Relaxed structures: CdS/CdSe on CdS0.5Se0.5(001)

Each layer is strained to the substrate's lattice, and an alloy is one quasirandom cell.

Bulk CdSe, strained in its (001) plane (CdSe), relaxed in r2SCAN+rVV10:
{"group": "I-4m2", "cell": {"a": 4.235, "c": 6.301}, "sites": [["Cd", "2a", 0, 0, 0], ["Se", "2d", 0, 0.5, 0.75]]}

A superlattice of the two layers (12 Cd, 6 S and 6 Se atoms), relaxed in r2SCAN:
24
Lattice="4.2349 0 0 0 4.2349 0 0 0 35.8879" pbc="T T T"
Cd 0 0 0.734
S 2.117 0 2.155
Cd 2.117 2.117 3.572
S 0 2.117 4.986
Cd 0 0 6.401
S 2.117 0 7.816
Cd 2.117 2.117 9.232
S 0 2.117 10.649
Cd 0 0 12.066
S 2.117 0 13.484
Cd 2.117 2.117 14.902
S 0 2.117 16.323
Cd 0 0 17.746
Se 2.117 0 19.318
Cd 2.117 2.117 20.891
Se 0 2.117 22.467
Cd 0 0 24.042
Se 2.118 0 25.617
Cd 2.117 2.117 27.191
Se 0 2.117 28.764
Cd 0 0 30.338
Se 2.117 0 31.91
Cd 2.117 2.117 33.482
Se 0 2.117 35.051
